Relaxed structures from a DFT study of these cases:
- MoO2Cl2 adsorbed on a full inhibitor layer of acetylacetone (enol) (bound by Hacac → C5H7O2* + ½ H2; 2.7 per nm²) on bare Co(0001)
- the reaction MoO2Cl2 → MoO2Cl* + Cl* at a full inhibitor layer of acetylacetone (enol) (bound by Hacac → C5H7O2* + ½ H2; 2.7 per nm²) on bare Co(0001)
- the reaction MoO2Cl2 → MoOCl2* + O* at a full inhibitor layer of acetylacetone (enol) (bound by Hacac → C5H7O2* + ½ H2; 2.7 per nm²) on bare Co(0001)
- the reaction [C5H7O2]* + MoO2Cl2 → Cl* + [C5H7O2]MoO2Cl* at a full inhibitor layer of acetylacetone (enol) (bound by Hacac → C5H7O2* + ½ H2; 2.7 per nm²) on bare Co(0001)
- MoO2Cl2 adsorbed on a full inhibitor layer of acetylacetone (enol) (bound by Hacac → C5H7O2* + ½ H2; 2.7 per nm²), less one molecule per cell, on bare Co(0001)
- the reaction MoO2Cl2 → MoOCl2* + O* at a full inhibitor layer of acetylacetone (enol) (bound by Hacac → C5H7O2* + ½ H2; 2.7 per nm²), less one molecule per cell, on bare Co(0001)

They can include metastable forms and reference structures, such as a clean host or a free molecule. Learned potentials proposed many of the starting structures, and made any amorphous part.

A slab (C20Cl2Co112H28MoO10, net moment 201.2 μB), relaxed in r2SCAN+rVV10 with the first 56 atoms held:
173
Lattice="13.0347 0 0 -6.5174 11.2884 0 0 0 27.5" pbc="T T F"
Co 3.724 0.537 6
Co 10.242 0.537 6
Co -0.466 1.344 6
Co 6.052 1.344 6
Co 1.862 2.15 6
Co 8.38 2.15 6
Co 4.19 2.957 6
Co 10.707 2.957 6
Co 0 3.763 6
Co 6.517 3.763 6
Co 2.328 4.569 6
Co 8.845 4.569 6
Co -1.862 5.375 6
Co 4.655 5.375 6
Co 0.465 6.182 6
Co 6.983 6.182 6
Co -3.724 6.988 6
Co 2.793 6.988 6
Co -1.397 7.794 6
Co 5.121 7.794 6
Co 0.931 8.601 6
Co 7.448 8.601 6
Co -3.259 9.407 6
Co 3.259 9.407 6
Co -0.931 10.213 6
Co 5.586 10.213 6
Co -5.121 11.02 6
Co 1.397 11.02 6
Co 5.121 0.269 8.001
Co 11.638 0.269 8.001
Co 0.931 1.075 8.001
Co 7.448 1.075 8.001
Co 3.259 1.881 8.001
Co 9.776 1.881 8.001
Co -0.931 2.688 8.001
Co 5.586 2.688 8.001
Co 1.397 3.494 8.001
Co 7.914 3.494 8.001
Co 3.724 4.3 8.001
Co 10.242 4.3 8.001
Co -0.465 5.107 8.001
Co 6.052 5.107 8.001
Co 1.862 5.913 8.001
Co 8.38 5.913 8.001
Co -2.328 6.719 8.001
Co 4.19 6.719 8.001
Co 0 7.526 8.001
Co 6.517 7.526 8.001
Co -4.19 8.332 8.001
Co 2.328 8.332 8.001
Co -1.862 9.138 8.001
Co 4.655 9.138 8.001
Co 0.466 9.945 8.001
Co 6.983 9.945 8.001
Co -3.724 10.751 8.001
Co 2.793 10.751 8.001
Co -0.463 1.342 10.017
Co 1.897 2.143 10.043
Co 0.01 3.774 10.014
Co 2.344 4.58 10.04
Co -1.847 5.365 10.041
Co 4.651 5.379 10.039
Co -3.721 6.983 10.014
Co -1.362 7.787 10.039
Co -3.249 9.418 10.009
Co -0.916 10.227 10.041
Co -5.108 11.011 10.038
Co 1.39 11.026 10.038
Co 3.759 0.548 10.114
Co 10.25 0.565 10.054
Co 6.059 1.357 10.081
Co 8.39 2.165 10.104
Co 4.202 2.944 10.101
Co 10.692 2.961 10.061
Co 6.531 3.741 10.084
Co 8.862 4.56 10.112
Co 0.499 6.193 10.113
Co 6.994 6.206 10.054
Co 2.803 7.002 10.07
Co 5.132 7.809 10.097
Co 0.943 8.59 10.099
Co 7.433 8.604 10.054
Co 3.27 9.388 10.076
Co 5.601 10.206 10.105
Co 0.893 1.088 11.904
Co -0.902 2.699 11.921
Co 1.378 3.498 11.901
Co 6.053 5.106 11.906
Co -2.367 6.731 11.9
Co -4.164 8.341 11.913
Co -1.888 9.14 11.895
Co 2.79 10.751 11.903
Co 11.614 0.306 12.005
Co 7.484 1.038 12.014
Co 3.742 4.305 11.994
Co -0.469 5.093 12.002
Co 8.358 5.95 12.011
Co 4.225 6.682 12.005
Co 0.479 9.951 11.993
Co -3.734 10.735 11.994
Co 5.213 0.21 12.079
Co 3.141 1.859 12.146
Co 9.84 1.899 12.086
Co 5.609 2.66 12.107
Co 10.339 4.339 12.072
Co 1.957 5.861 12.062
Co -0.122 7.505 12.139
Co 6.582 7.54 12.077
Co 2.349 8.306 12.096
Co 4.595 9.18 12.14
Co 7.074 9.981 12.059
Co 7.858 3.539 12.156
O 3.263 0.395 13.643
O 8.366 2.135 13.596
O 3.997 3.013 13.564
O 0.021 6.054 13.644
O 5.084 7.776 13.581
O 0.689 8.682 13.564
O 5.184 10.479 13.629
O 8.453 4.857 13.652
C 4.532 0.12 13.997
C 5.491 1.199 14.034
C 9.746 4.728 14.018
C 1.304 5.805 13.975
C 2.24 6.907 14.002
C 7.062 9.041 14.044
C 6.477 10.349 13.997
C 9.6 2.185 14.118
C 5.141 2.595 14.118
C 10.333 3.423 14.073
C 6.326 7.803 14.086
C 1.863 8.295 14.089
H 6.425 0.957 14.531
H 0.244 1.129 14.504
H 1.002 3.755 14.542
H 3.18 6.683 14.493
H -2.982 6.799 14.5
H -4.996 8.998 14.518
H -2.315 9.348 14.503
H -1.733 3.379 14.563
H 9.936 0.171 14.763
H 6.465 5.79 14.771
C 0.484 0.134 14.893
C 1.531 4.646 14.892
C -2.754 5.808 14.909
C -1.81 10.231 14.91
H 1.559 0.059 15.029
H 2.588 4.409 14.992
H -1.679 5.719 15.043
H 6.793 3.535 15.124
C 6.662 6.794 15.126
H -0.759 9.988 15.058
H 2.039 10.163 15.055
C 9.955 1.18 15.157
C 5.711 3.431 15.214
H 5.24 4.411 15.188
C 2.411 9.149 15.178
H 3.501 9.152 15.181
H 7.712 6.855 15.404
H 10.946 1.379 15.559
H -0.008 0.033 15.869
H 1.128 4.902 15.881
H -3.239 5.719 15.889
H -2.266 10.472 15.878
H 9.229 1.261 15.976
H 6.052 6.99 16.016
H 2.063 8.769 16.146
H 5.484 2.969 16.18
O -0.451 2.776 16.597
Cl 2.754 1.983 16.878
Mo 0.719 2.514 17.809
O 0.886 3.86 18.817
Cl 0.18 0.639 18.996

A slab (C20Cl2Co112H28MoO10, net moment 201.2 μB), relaxed in r2SCAN+rVV10 with the first 56 atoms held:
173
Lattice="13.0347 0 0 -6.5174 11.2884 0 0 0 27.5" pbc="T T F"
Co 3.724 0.537 6
Co 10.242 0.537 6
Co -0.466 1.344 6
Co 6.052 1.344 6
Co 1.862 2.15 6
Co 8.38 2.15 6
Co 4.19 2.957 6
Co 10.707 2.957 6
Co 0 3.763 6
Co 6.517 3.763 6
Co 2.328 4.569 6
Co 8.845 4.569 6
Co -1.862 5.375 6
Co 4.655 5.375 6
Co 0.465 6.182 6
Co 6.983 6.182 6
Co -3.724 6.988 6
Co 2.793 6.988 6
Co -1.397 7.794 6
Co 5.121 7.794 6
Co 0.931 8.601 6
Co 7.448 8.601 6
Co -3.259 9.407 6
Co 3.259 9.407 6
Co -0.931 10.213 6
Co 5.586 10.213 6
Co -5.121 11.02 6
Co 1.397 11.02 6
Co 5.121 0.269 8.001
Co 11.638 0.269 8.001
Co 0.931 1.075 8.001
Co 7.448 1.075 8.001
Co 3.259 1.881 8.001
Co 9.776 1.881 8.001
Co -0.931 2.688 8.001
Co 5.586 2.688 8.001
Co 1.397 3.494 8.001
Co 7.914 3.494 8.001
Co 3.724 4.3 8.001
Co 10.242 4.3 8.001
Co -0.465 5.107 8.001
Co 6.052 5.107 8.001
Co 1.862 5.913 8.001
Co 8.38 5.913 8.001
Co -2.328 6.719 8.001
Co 4.19 6.719 8.001
Co 0 7.526 8.001
Co 6.517 7.526 8.001
Co -4.19 8.332 8.001
Co 2.328 8.332 8.001
Co -1.862 9.138 8.001
Co 4.655 9.138 8.001
Co 0.466 9.945 8.001
Co 6.983 9.945 8.001
Co -3.724 10.751 8.001
Co 2.793 10.751 8.001
Co -0.464 1.339 10.013
Co 1.896 2.142 10.039
Co 0.007 3.773 10.013
Co 2.342 4.584 10.042
Co -1.848 5.366 10.038
Co 4.652 5.379 10.038
Co -3.719 6.985 10.013
Co -1.364 7.791 10.039
Co -3.252 9.419 10.011
Co -0.918 10.23 10.047
Co -5.105 11.011 10.031
Co 1.392 11.024 10.038
Co 3.759 0.545 10.11
Co 10.249 0.564 10.055
Co 6.058 1.354 10.08
Co 8.391 2.163 10.103
Co 4.202 2.945 10.099
Co 10.691 2.957 10.061
Co 6.533 3.739 10.085
Co 8.864 4.56 10.111
Co 0.497 6.195 10.111
Co 6.995 6.205 10.056
Co 2.801 7 10.072
Co 5.134 7.806 10.099
Co 0.945 8.591 10.101
Co 7.435 8.601 10.054
Co 3.274 9.386 10.08
Co 5.601 10.202 10.105
Co 0.888 1.082 11.898
Co -0.905 2.693 11.917
Co 1.374 3.494 11.899
Co 6.053 5.105 11.906
Co -2.365 6.726 11.9
Co -4.162 8.338 11.912
Co -1.886 9.139 11.898
Co 2.79 10.75 11.904
Co 11.609 0.296 12.001
Co 7.487 1.043 12.01
Co 3.736 4.308 11.991
Co -0.469 5.086 11.998
Co 8.357 5.946 12.008
Co 4.23 6.685 12.009
Co 0.476 9.956 11.999
Co 7.078 9.984 12.047
Co -3.729 10.726 11.988
Co 5.212 0.221 12.09
Co 3.135 1.858 12.13
Co 9.839 1.9 12.095
Co 5.61 2.661 12.106
Co 10.343 4.339 12.069
Co 1.951 5.867 12.067
Co -0.122 7.509 12.135
Co 6.585 7.544 12.087
Co 2.354 8.309 12.099
Co 7.865 3.541 12.158
Co 4.603 9.18 12.155
O 3.953 3.03 13.547
O 3.286 0.394 13.625
O 8.381 2.143 13.611
O 0.057 6.05 13.63
O 5.121 7.779 13.608
O 0.675 8.69 13.565
O 5.132 10.496 13.647
O 8.429 4.869 13.66
C 4.55 0.153 14.018
C 9.73 4.758 14.003
C 1.335 5.822 13.991
C 2.254 6.937 14.011
C 7.062 9.113 14.036
C 6.44 10.403 13.971
C 5.479 1.255 14.065
C 9.607 2.217 14.141
C 5.112 2.647 14.102
C 10.331 3.459 14.074
C 6.36 7.858 14.111
C 1.862 8.323 14.08
H 0.168 1.197 14.445
H 1.073 3.763 14.544
H 3.199 6.729 14.5
H -3.019 6.837 14.467
H -4.992 9.108 14.504
H -2.258 9.374 14.511
H 6.419 1.035 14.562
H -1.733 3.432 14.563
C 0.446 0.214 14.838
H 10.001 0.221 14.829
H 6.718 5.867 14.834
H 1.526 0.167 14.943
H 5.343 4.568 14.928
C 1.565 4.669 14.912
C -2.769 5.853 14.879
C -1.785 10.268 14.931
H 2.625 4.462 15.042
H -1.691 5.779 14.996
H 2.068 10.221 14.978
C 5.666 3.552 15.145
C 2.41 9.203 15.15
H -0.733 10.051 15.104
C 9.974 1.238 15.203
H 6.754 3.509 15.183
C 6.743 6.893 15.181
H 3.499 9.178 15.175
H 7.749 7.099 15.542
H 10.95 1.479 15.623
H -0.014 0.112 15.829
H 1.124 4.908 15.887
H -3.239 5.765 15.866
H -2.271 10.496 15.889
H 9.231 1.308 16.006
H 6.045 7.012 16.019
H 5.262 3.265 16.124
H 2.029 8.87 16.123
O -0.361 2.824 16.673
Cl 2.823 1.894 16.778
Mo 0.83 2.39 17.814
Cl 0.252 0.411 18.805
O 1.078 3.606 18.96

A slab (C20Cl2Co112H28MoO10, net moment 200.7 μB), relaxed in r2SCAN+rVV10 with the first 56 atoms held:
173
Lattice="13.0347 0 0 -6.5174 11.2884 0 0 0 27.5" pbc="T T F"
Co 3.724 0.537 6
Co 10.242 0.537 6
Co -0.466 1.344 6
Co 6.052 1.344 6
Co 1.862 2.15 6
Co 8.38 2.15 6
Co 4.19 2.957 6
Co 10.707 2.957 6
Co 0 3.763 6
Co 6.517 3.763 6
Co 2.328 4.569 6
Co 8.845 4.569 6
Co -1.862 5.375 6
Co 4.655 5.375 6
Co 0.465 6.182 6
Co 6.983 6.182 6
Co -3.724 6.988 6
Co 2.793 6.988 6
Co -1.397 7.794 6
Co 5.121 7.794 6
Co 0.931 8.601 6
Co 7.448 8.601 6
Co -3.259 9.407 6
Co 3.259 9.407 6
Co -0.931 10.213 6
Co 5.586 10.213 6
Co -5.121 11.02 6
Co 1.397 11.02 6
Co 5.121 0.269 8.001
Co 11.638 0.269 8.001
Co 0.931 1.075 8.001
Co 7.448 1.075 8.001
Co 3.259 1.881 8.001
Co 9.776 1.881 8.001
Co -0.931 2.688 8.001
Co 5.586 2.688 8.001
Co 1.397 3.494 8.001
Co 7.914 3.494 8.001
Co 3.724 4.3 8.001
Co 10.242 4.3 8.001
Co -0.465 5.107 8.001
Co 6.052 5.107 8.001
Co 1.862 5.913 8.001
Co 8.38 5.913 8.001
Co -2.328 6.719 8.001
Co 4.19 6.719 8.001
Co 0 7.526 8.001
Co 6.517 7.526 8.001
Co -4.19 8.332 8.001
Co 2.328 8.332 8.001
Co -1.862 9.138 8.001
Co 4.655 9.138 8.001
Co 0.466 9.945 8.001
Co 6.983 9.945 8.001
Co -3.724 10.751 8.001
Co 2.793 10.751 8.001
Co 10.241 0.541 10.046
Co -0.473 1.336 10.007
Co 6.058 1.344 10.043
Co 1.889 2.153 10.031
Co 10.686 2.964 10.048
Co 6.526 3.745 10.047
Co -0.008 3.769 10.015
Co 2.338 4.593 10.047
Co 4.647 5.39 10.026
Co 6.993 6.2 10.045
Co -3.728 6.991 10.037
Co -1.366 7.798 10.042
Co -3.24 9.427 10.042
Co -0.927 10.231 10.043
Co -5.102 11.009 10.049
Co 1.397 11.024 10.024
Co 3.763 0.561 10.129
Co 8.391 2.16 10.096
Co 4.2 2.957 10.099
Co 8.85 4.558 10.088
Co -1.87 5.369 10.057
Co 0.485 6.174 10.076
Co 2.79 7.015 10.103
Co 5.124 7.808 10.098
Co 0.97 8.58 10.097
Co 7.444 8.606 10.075
Co 3.27 9.374 10.115
Co 5.603 10.195 10.105
Co 0.874 1.096 11.886
Co -0.925 2.688 11.917
Co 1.341 3.511 11.888
Co 6.034 5.086 11.888
Co -2.344 6.741 11.929
Co 0.483 9.927 11.945
Co 2.765 10.713 11.934
Co 11.608 0.284 11.979
Co 7.451 1.034 11.976
Co 5.6 2.678 12.042
Co 3.703 4.31 11.998
Co -0.503 5.1 11.998
Co 8.369 5.926 11.975
Co 4.211 6.691 12.01
Co 6.593 7.502 12.049
Co -0.019 7.551 12.024
Co -4.136 8.357 11.964
Co -1.826 9.161 11.969
Co -3.719 10.794 12.017
Co 5.207 0.249 12.131
Co 9.835 1.841 12.058
Co 3.099 1.912 12.144
Co 7.844 3.519 12.113
Co 10.306 4.311 12.092
Co 1.912 5.894 12.077
Co 7.094 9.984 12.08
Co 4.631 9.169 12.166
Co 2.295 8.35 12.329
O 8.13 2.108 13.545
O 3.675 3.192 13.626
O 8.751 4.696 13.596
O 0.117 6.183 13.561
O 5.309 7.753 13.593
O 5.151 10.54 13.648
O 3.213 0.514 13.681
Cl -2.692 8.051 13.816
C 5.39 1.533 13.927
C 10.335 2.92 13.932
C 9.366 1.852 14.002
C 4.947 2.909 13.967
C 1.335 5.804 14.016
C 2.368 6.8 14.032
C 4.494 0.403 14.062
C 9.947 4.317 14.072
C 6.55 7.933 14.074
C 6.425 10.491 14.069
C 7.109 9.263 14.153
C 2.109 8.228 14.342
H 0.138 1.32 14.372
H 6.333 1.378 14.435
H 11.28 2.689 14.42
H 3.319 6.44 14.422
H 0.771 3.791 14.492
H -4.953 9.313 14.627
H 2.317 11.212 14.647
H 6.975 5.919 14.707
H 5.253 4.854 14.767
C 0.371 0.377 14.879
C 1.359 4.612 14.917
O 0.796 8.463 14.886
H 4.082 8.961 14.912
C 9.43 0.763 15.009
H 6.619 3.738 15.039
C 5.534 3.825 14.995
H 1.441 0.34 15.067
H 2.374 4.263 15.083
C 7.064 6.937 15.066
H 10.445 0.427 15.192
H -1.424 4.978 15.242
C -2.51 5.07 15.22
H -2.772 6.118 15.181
H -0.708 10.471 15.214
C -1.747 10.807 15.239
H 8.113 7.131 15.289
C 3.109 8.779 15.349
H -2.413 9.953 15.259
H -0.164 0.365 15.837
H 2.744 9.705 15.78
H 8.986 1.117 15.948
H 0.925 4.899 15.882
H 5.121 3.571 15.979
H 6.492 7.043 15.997
H 4.624 0.096 16.16
H 10.127 4.646 16.151
H 3.222 8.058 16.169
Mo 0.236 8.252 16.659
Cl -1.966 7.919 17.162
O 1.07 6.926 17.289
O 0.74 9.618 17.52

A slab (C20Cl2Co112H28MoO10, net moment 201.9 μB), relaxed in r2SCAN+rVV10 with the first 56 atoms held:
173
Lattice="13.0347 0 0 -6.5174 11.2884 0 0 0 27.5" pbc="T T F"
Co 3.724 0.537 6
Co 10.242 0.537 6
Co -0.466 1.344 6
Co 6.052 1.344 6
Co 1.862 2.15 6
Co 8.38 2.15 6
Co 4.19 2.957 6
Co 10.707 2.957 6
Co 0 3.763 6
Co 6.517 3.763 6
Co 2.328 4.569 6
Co 8.845 4.569 6
Co -1.862 5.375 6
Co 4.655 5.375 6
Co 0.465 6.182 6
Co 6.983 6.182 6
Co -3.724 6.988 6
Co 2.793 6.988 6
Co -1.397 7.794 6
Co 5.121 7.794 6
Co 0.931 8.601 6
Co 7.448 8.601 6
Co -3.259 9.407 6
Co 3.259 9.407 6
Co -0.931 10.213 6
Co 5.586 10.213 6
Co -5.121 11.02 6
Co 1.397 11.02 6
Co 5.121 0.269 8.001
Co 11.638 0.269 8.001
Co 0.931 1.075 8.001
Co 7.448 1.075 8.001
Co 3.259 1.881 8.001
Co 9.776 1.881 8.001
Co -0.931 2.688 8.001
Co 5.586 2.688 8.001
Co 1.397 3.494 8.001
Co 7.914 3.494 8.001
Co 3.724 4.3 8.001
Co 10.242 4.3 8.001
Co -0.465 5.107 8.001
Co 6.052 5.107 8.001
Co 1.862 5.913 8.001
Co 8.38 5.913 8.001
Co -2.328 6.719 8.001
Co 4.19 6.719 8.001
Co 0 7.526 8.001
Co 6.517 7.526 8.001
Co -4.19 8.332 8.001
Co 2.328 8.332 8.001
Co -1.862 9.138 8.001
Co 4.655 9.138 8.001
Co 0.466 9.945 8.001
Co 6.983 9.945 8.001
Co -3.724 10.751 8.001
Co 2.793 10.751 8.001
Co 10.256 0.562 10.04
Co -0.463 1.33 10.001
Co 6.078 1.354 10.034
Co 1.9 2.149 10.037
Co 0.004 3.753 9.987
Co -1.874 5.356 10.046
Co 4.646 5.384 10.027
Co 6.997 6.193 10.044
Co -3.721 6.98 10.028
Co -5.118 10.999 10.02
Co 1.398 11.016 10.012
Co 3.732 0.575 10.066
Co 8.408 2.166 10.094
Co 4.207 2.949 10.105
Co 10.695 2.97 10.062
Co 6.533 3.738 10.053
Co 2.333 4.601 10.052
Co 8.859 4.563 10.136
Co 0.498 6.194 10.072
Co 2.784 7.004 10.121
Co -1.37 7.812 10.09
Co 5.119 7.791 10.073
Co 0.94 8.604 10.088
Co 7.439 8.601 10.062
Co -3.225 9.412 10.054
Co 3.291 9.382 10.062
Co -0.938 10.212 10.07
Co 5.605 10.19 10.113
Co 5.145 0.341 11.939
Co 7.474 1.043 11.948
Co 0.895 1.076 11.88
Co -0.911 2.665 11.902
Co 1.352 3.49 11.879
Co -0.432 5.085 11.897
Co 6.028 5.064 11.879
Co 2.802 10.746 11.87
Co -3.687 10.8 11.925
Co 11.622 0.266 11.994
Co 3.704 4.27 11.974
Co -2.267 6.681 11.961
Co 4.187 6.661 12.03
Co 6.534 7.517 12.01
Co -4.178 8.401 11.951
Co 0.461 10.009 11.995
Co 9.849 1.844 12.102
Co 5.584 2.655 12.114
Co 7.844 3.48 12.131
Co 8.315 5.92 12.056
Co -0.005 7.493 12.099
Co 2.309 8.369 12.051
Co -1.846 9.176 12.105
Co 7.091 9.997 12.073
Co 3.103 1.895 12.236
Co 10.333 4.268 12.153
Co 1.905 5.851 12.179
Co 4.626 9.166 12.156
O -3.656 7.067 13.104
O 8.17 1.995 13.567
O 8.614 4.577 13.642
O 5.308 7.777 13.596
O 3.603 3.324 13.71
O 5.01 10.517 13.685
O 3.16 0.737 13.998
C 5.343 1.653 13.956
C 4.906 3.082 13.952
C 1.102 5.793 13.997
O 0.149 6.775 14.049
O 0.569 10.462 13.989
C 9.393 1.807 14.076
C 10.293 2.942 14.05
C 6.526 8.008 14.089
C 7.055 9.345 14.124
C 6.294 10.535 14.058
C 9.805 4.304 14.161
C 2.506 6.173 14.23
Mo 0.074 8.815 14.233
H -0.265 4.169 14.346
O 2.247 8.515 14.272
H -0.157 1.358 14.465
H 6.289 1.528 14.468
Cl -2.243 9.095 14.486
C 4.277 0.879 14.559
H 11.233 2.762 14.562
H 1.443 3.759 14.611
H 3.097 5.36 14.63
H -5.008 9.436 14.598
C 0.687 4.538 14.728
H 5.308 5.03 14.699
H 7.031 6.012 14.723
C 2.811 7.459 14.729
H 2.68 11.057 14.756
C 0.199 0.42 14.896
H -2.744 6.241 14.941
H 1.28 0.469 14.996
H 6.607 3.855 15.021
C 5.528 3.995 14.963
C 9.522 0.743 15.116
C 7.13 7.039 15.051
H 8.19 7.254 15.163
C -2.75 5.2 15.258
H 10.542 0.672 15.481
H -1.767 4.917 15.619
H 0.575 4.772 15.794
H 4.273 8.573 15.801
H 12.79 0.303 15.892
H 8.864 1.022 15.949
H 5.087 3.799 15.95
C 3.708 7.646 15.9
C 4.447 0.491 15.993
H 6.642 7.161 16.026
H 9.577 5.102 16.092
H 4.368 6.797 16.058
H -1.122 11.265 16.155
H -2.892 11.153 16.331
H 4.469 1.413 16.586
Cl 0.221 8.492 16.617
H 3.045 7.752 16.768

A slab (C20Cl2Co112H28MoO10, net moment 201.3 μB), relaxed in r2SCAN+rVV10 with the first 56 atoms held:
173
Lattice="13.0347 0 0 -6.5174 11.2884 0 0 0 27.5" pbc="T T F"
Co 3.724 0.537 6
Co 10.242 0.537 6
Co -0.466 1.344 6
Co 6.052 1.344 6
Co 1.862 2.15 6
Co 8.38 2.15 6
Co 4.19 2.957 6
Co 10.707 2.957 6
Co 0 3.763 6
Co 6.517 3.763 6
Co 2.328 4.569 6
Co 8.845 4.569 6
Co -1.862 5.375 6
Co 4.655 5.375 6
Co 0.465 6.182 6
Co 6.983 6.182 6
Co -3.724 6.988 6
Co 2.793 6.988 6
Co -1.397 7.794 6
Co 5.121 7.794 6
Co 0.931 8.601 6
Co 7.448 8.601 6
Co -3.259 9.407 6
Co 3.259 9.407 6
Co -0.931 10.213 6
Co 5.586 10.213 6
Co -5.121 11.02 6
Co 1.397 11.02 6
Co 5.121 0.269 8.001
Co 11.638 0.269 8.001
Co 0.931 1.075 8.001
Co 7.448 1.075 8.001
Co 3.259 1.881 8.001
Co 9.776 1.881 8.001
Co -0.931 2.688 8.001
Co 5.586 2.688 8.001
Co 1.397 3.494 8.001
Co 7.914 3.494 8.001
Co 3.724 4.3 8.001
Co 10.242 4.3 8.001
Co -0.465 5.107 8.001
Co 6.052 5.107 8.001
Co 1.862 5.913 8.001
Co 8.38 5.913 8.001
Co -2.328 6.719 8.001
Co 4.19 6.719 8.001
Co 0 7.526 8.001
Co 6.517 7.526 8.001
Co -4.19 8.332 8.001
Co 2.328 8.332 8.001
Co -1.862 9.138 8.001
Co 4.655 9.138 8.001
Co 0.466 9.945 8.001
Co 6.983 9.945 8.001
Co -3.724 10.751 8.001
Co 2.793 10.751 8.001
Co 10.251 0.558 10.034
Co -0.462 1.34 10.012
Co 6.073 1.357 10.031
Co 10.7 2.968 10.039
Co 0.016 3.776 10.013
Co 6.542 3.759 10.035
Co -1.862 5.365 10.048
Co 4.646 5.397 10.043
Co 6.999 6.213 10.032
Co -3.708 6.989 10.049
Co -3.237 9.411 10.044
Co -5.122 11.008 10.016
Co 1.382 11.026 10.015
Co 3.715 0.577 10.05
Co 1.898 2.158 10.059
Co 8.404 2.155 10.122
Co 4.184 2.964 10.073
Co 2.338 4.596 10.06
Co 8.859 4.557 10.1
Co 0.512 6.202 10.099
Co 2.795 7.004 10.106
Co -1.362 7.8 10.123
Co 5.114 7.808 10.091
Co 0.954 8.604 10.071
Co 7.447 8.608 10.059
Co 3.281 9.406 10.064
Co -0.95 10.204 10.052
Co 5.605 10.199 10.113
Co 5.141 0.276 11.899
Co 0.924 1.097 11.895
Co -0.905 2.697 11.898
Co 5.569 2.689 11.948
Co 1.395 3.487 11.922
Co -0.443 5.119 11.949
Co 6.044 5.121 11.879
Co -3.693 10.764 11.934
Co 2.742 10.778 11.892
Co 11.609 0.308 11.986
Co 7.398 1.052 12.037
Co 3.762 4.293 11.998
Co 8.345 5.932 11.98
Co -2.303 6.661 12.02
Co 6.571 7.54 12.02
Co -4.166 8.379 11.998
Co 2.323 8.36 12.013
Co 0.422 9.957 11.976
Co 9.84 1.862 12.071
Co 7.798 3.502 12.124
Co 10.305 4.275 12.1
Co 4.198 6.678 12.073
Co 4.6 9.203 12.144
Co 7.1 10 12.072
Co 3.231 1.87 12.242
Co 1.961 5.835 12.168
Co 0.036 7.475 12.154
Co -1.859 9.116 12.199
O -2.912 7.872 13.282
O 5.196 7.803 13.546
O -0.323 9.007 13.491
O 7.904 2.1 13.637
O 8.582 4.724 13.564
O 5.086 10.533 13.644
O 3.433 0.364 13.652
O 4.244 2.98 13.666
C 9.184 1.864 14
C 10.132 2.962 13.998
C 1.239 5.494 14.046
O 0.15 6.355 14.005
C 6.446 7.925 14.028
O 2.195 8.595 14.026
C 6.371 10.475 14.031
C 9.774 4.361 14.067
C 7.048 9.235 14.103
C 2.496 6.152 14.195
H -0.004 1.293 14.41
H 0.07 3.699 14.366
H 11.064 2.727 14.504
H 3.305 5.515 14.55
H 1.812 3.502 14.641
H -5.01 9.249 14.572
H 2.43 11.099 14.593
C 0.969 4.189 14.748
H 6.625 5.9 14.679
C 3.956 0.301 14.831
C 4.751 2.651 14.823
H -2.732 6.285 14.846
C 0.317 0.35 14.86
C 2.424 7.499 14.855
H -2.695 9.459 14.912
H 1.398 0.369 14.97
C 9.381 0.742 14.961
H 6.478 3.84 14.953
C 6.938 6.892 14.986
H 8.027 6.915 15.035
C -2.675 5.233 15.122
Mo 0.462 8.201 15.052
H 10.433 0.577 15.175
H -1.636 4.987 15.317
C 4.605 1.398 15.403
C 5.548 3.699 15.515
H 5.011 4.65 15.516
C -2.717 10.317 15.589
H 4.382 7.448 15.737
H 0.821 4.408 15.813
H -0.135 0.273 15.856
H 8.854 0.993 15.889
H 6.544 7.103 15.988
C 3.361 7.721 16.013
H 9.797 5.08 16.053
H -3.691 10.321 16.091
H 3.342 8.768 16.313
H 5.059 1.244 16.371
H -1.949 10.216 16.352
H 5.795 3.415 16.535
Cl 0.68 10.051 16.464
Cl -0.383 6.983 16.879
H 3.06 7.111 16.867
